Relaxed surfaces of OAlInTe2 (Cm)

Miller indices refer to the conventional cell with roughly a = 7.3 Å, b = 4.2 Å, c = 9.6 Å, beta = 90.3°. A slab's termination, or an adsorbate's site, needn't be the most stable one. Unless it was free, the lattice is the bulk crystal's, which may come from another functional.

A (001) slab (2 Al, 2 In, 2 O and 4 Te atoms), relaxed in r2SCAN+rVV10 with the first 4 atoms held:
10
Lattice="4.2157 0 0 -2.1004 3.6552 0 0 0 30.0448" pbc="T T F"
In -1.999 3.596 11.928
Te 0.093 2.386 13.292
Te 2.16 1.19 16.753
Al -2.049 3.625 17.911
Te 1.766 1.418 7.25
Al 3.872 0.199 8.395
O 3.754 0.267 10.072
O 4.145 0.041 19.588
In -1.602 3.367 21.441
Te 0.477 2.163 22.82

A (201) slab (5 Al, 5 In, 5 O and 10 Te atoms), relaxed in r2SCAN+rVV10 with the first 8 atoms held:
25
Lattice="4.2232 0 0 -2.1116 10.1811 0 0 0 29.5454" pbc="T T F"
In 0 9.591 12.072
Al 0 3.939 14.039
O 0 2.338 14.512
Te 2.112 5.44 14.79
Te 0 9.123 14.808
In 0 0.642 15.507
Al 2.112 5.172 17.473
O 2.112 3.571 17.947
Te 0 6.471 7.502
Te 2.112 2.956 8.145
O 2.112 9.917 8.115
Al 0 1.362 8.235
In 2.112 7.909 8.439
Al 2.112 2.858 10.876
O 2.112 1.248 11.302
Te 2.112 7.936 11.33
Te 0 4.398 11.425
Te 0 0.266 18.359
Te 0 6.526 18.457
In 2.112 1.953 19.087
In 0 5.011 20.857
Te 2.112 3.263 21.579
O 0 6.502 22.196
Al 0 8.164 22.28
Te 2.112 9.645 22.389

A (115) slab (7 Al, 7 In, 7 O and 14 Te atoms), relaxed in r2SCAN+rVV10 with the first 23 atoms held:
35
Lattice="4.2157 0 0 -1.8887 20.5429 0 0 0 31.1819" pbc="T T F"
O -0.001 17.44 11.921
In 0.102 0.871 12.01
Al 2.182 13.387 12.174
Te 2.175 10.693 12.285
O 2.1 14.207 13.626
In 0.314 18.181 13.715
Te 2.194 0.436 13.781
Al 0.067 10.154 13.879
Te 0.059 7.459 13.99
O -0.016 10.974 15.331
In 2.414 14.947 15.42
Te 2.405 17.746 15.487
Al 2.167 6.921 15.584
Te 2.16 4.226 15.695
O 2.085 7.741 17.036
In 0.299 11.714 17.125
Te 0.29 14.513 17.192
Al 0.052 3.688 17.289
Te 0.044 0.993 17.4
O -0.031 4.507 18.741
In 2.399 8.481 18.83
Te 2.391 11.28 18.897
Al 2.152 0.455 18.994
Te 1.839 17.119 9.083
Te 1.954 0.531 9.847
Te 0.018 13.777 10.58
Al -0.287 16.356 10.571
Al 0.952 18.819 10.952
O 2.104 19.199 12.135
O 2.183 0.172 20.599
Te 0.265 7.843 20.58
In 0.175 4.964 20.67
Te 2.272 4.025 22.202
In 2.229 1.038 22.471
Te 0.121 0.54 24.074
